Relaxed structures: MgHfBi

In MgHfBi, every Hf atom was replaced by Sc, Zr or Ta. Each began in the structure of MgHfBi, and the atoms and the lattice relaxed within its symmetry.

MgHfBi (P4/nmm), relaxed in PBEsol (VASP):
{"group": "P4/nmm", "origin": 2, "cell": {"a": 4.327, "c": 7.495}, "sites": [["Bi", "2c", 0.25, 0.25, 0.2976], ["Hf", "2a", 0.25, 0.75, 0], ["Mg", "2c", 0.25, 0.25, 0.6945]]}

MgHfBi (P4/nmm), relaxed in SG4 (VASP):
{"group": "P4/nmm", "origin": 2, "cell": {"a": 4.328, "c": 7.495}, "sites": [["Bi", "2c", 0.25, 0.25, 0.2981], ["Hf", "2a", 0.25, 0.75, 0], ["Mg", "2c", 0.25, 0.25, 0.6942]]}

MgHfBi (P4/nmm), relaxed in LAK (VASP):
{"group": "P4/nmm", "origin": 2, "cell": {"a": 4.429, "c": 7.648}, "sites": [["Bi", "2c", 0.25, 0.25, 0.3025], ["Hf", "2a", 0.25, 0.75, 0], ["Mg", "2c", 0.25, 0.25, 0.705]]}

MgScBi (P4/nmm), relaxed in PBEsol (VASP):
{"group": "P4/nmm", "origin": 2, "cell": {"a": 4.539, "c": 7.238}, "sites": [["Bi", "2c", 0.25, 0.25, 0.2812], ["Mg", "2c", 0.25, 0.25, 0.6884], ["Sc", "2a", 0.25, 0.75, 0]]}

MgScBi (P4/nmm), relaxed in SG4 (VASP):
{"group": "P4/nmm", "origin": 2, "cell": {"a": 4.525, "c": 7.268}, "sites": [["Bi", "2c", 0.25, 0.25, 0.283], ["Mg", "2c", 0.25, 0.25, 0.6884], ["Sc", "2a", 0.25, 0.75, 0]]}

MgScBi (P4/nmm), relaxed in LAK (VASP):
{"group": "P4/nmm", "origin": 2, "cell": {"a": 4.667, "c": 7.33}, "sites": [["Bi", "2c", 0.25, 0.25, 0.2859], ["Mg", "2c", 0.25, 0.25, 0.6974], ["Sc", "2a", 0.25, 0.75, 0]]}

MgZrBi (P4/nmm), relaxed in PBEsol (VASP):
{"group": "P4/nmm", "origin": 2, "cell": {"a": 4.369, "c": 7.492}, "sites": [["Bi", "2c", 0.25, 0.25, 0.2952], ["Mg", "2c", 0.25, 0.25, 0.6903], ["Zr", "2a", 0.25, 0.75, 0]]}

MgZrBi (P4/nmm), relaxed in SG4 (VASP):
{"group": "P4/nmm", "origin": 2, "cell": {"a": 4.368, "c": 7.491}, "sites": [["Bi", "2c", 0.25, 0.25, 0.2957], ["Mg", "2c", 0.25, 0.25, 0.6902], ["Zr", "2a", 0.25, 0.75, 0]]}

MgZrBi (P4/nmm), relaxed in LAK (VASP):
{"group": "P4/nmm", "origin": 2, "cell": {"a": 4.488, "c": 7.638}, "sites": [["Bi", "2c", 0.25, 0.25, 0.3002], ["Mg", "2c", 0.25, 0.25, 0.6991], ["Zr", "2a", 0.25, 0.75, 0]]}

MgTaBi (P4/nmm), relaxed in PBEsol (VASP):
{"group": "P4/nmm", "origin": 2, "cell": {"a": 4.26, "c": 7.288}, "sites": [["Bi", "2c", 0.25, 0.25, 0.2937], ["Mg", "2c", 0.25, 0.25, 0.7059], ["Ta", "2a", 0.25, 0.75, 0]]}

MgTaBi (P4/nmm), relaxed in SG4 (VASP):
{"group": "P4/nmm", "origin": 2, "cell": {"a": 4.256, "c": 7.284}, "sites": [["Bi", "2c", 0.25, 0.25, 0.2945], ["Mg", "2c", 0.25, 0.25, 0.7053], ["Ta", "2a", 0.25, 0.75, 0]]}

MgTaBi (P4/nmm), relaxed in LAK (VASP):
{"group": "P4/nmm", "origin": 2, "cell": {"a": 4.35, "c": 7.43}, "sites": [["Bi", "2c", 0.25, 0.25, 0.2972], ["Mg", "2c", 0.25, 0.25, 0.7166], ["Ta", "2a", 0.25, 0.75, 0]]}

MgTaBi (P4/nmm), held on the lattice of MgHfBi, relaxed in r2SCAN (VASP):
{"group": "P4/nmm", "origin": 2, "cell": {"a": 4.349, "c": 7.546}, "sites": [["Bi", "2c", 0.25, 0.25, 0.2872], ["Mg", "2c", 0.25, 0.25, 0.7128], ["Ta", "2a", 0.25, 0.75, 0]]}

MgTaBi (P4/nmm), held on the lattice of MgHfBi, relaxed in PBEsol (VASP):
{"group": "P4/nmm", "origin": 2, "cell": {"a": 4.327, "c": 7.495}, "sites": [["Bi", "2c", 0.25, 0.25, 0.2873], ["Mg", "2c", 0.25, 0.25, 0.7113], ["Ta", "2a", 0.25, 0.75, 0]]}

MgTaBi (P4/nmm), held on the lattice of MgHfBi, relaxed in SG4 (VASP):
{"group": "P4/nmm", "origin": 2, "cell": {"a": 4.327, "c": 7.496}, "sites": [["Bi", "2c", 0.25, 0.25, 0.2879], ["Mg", "2c", 0.25, 0.25, 0.7105], ["Ta", "2a", 0.25, 0.75, 0]]}

MgTaBi (P4/nmm), held on the lattice of MgHfBi, relaxed in LAK (VASP):
{"group": "P4/nmm", "origin": 2, "cell": {"a": 4.429, "c": 7.647}, "sites": [["Bi", "2c", 0.25, 0.25, 0.2912], ["Mg", "2c", 0.25, 0.25, 0.7253], ["Ta", "2a", 0.25, 0.75, 0]]}
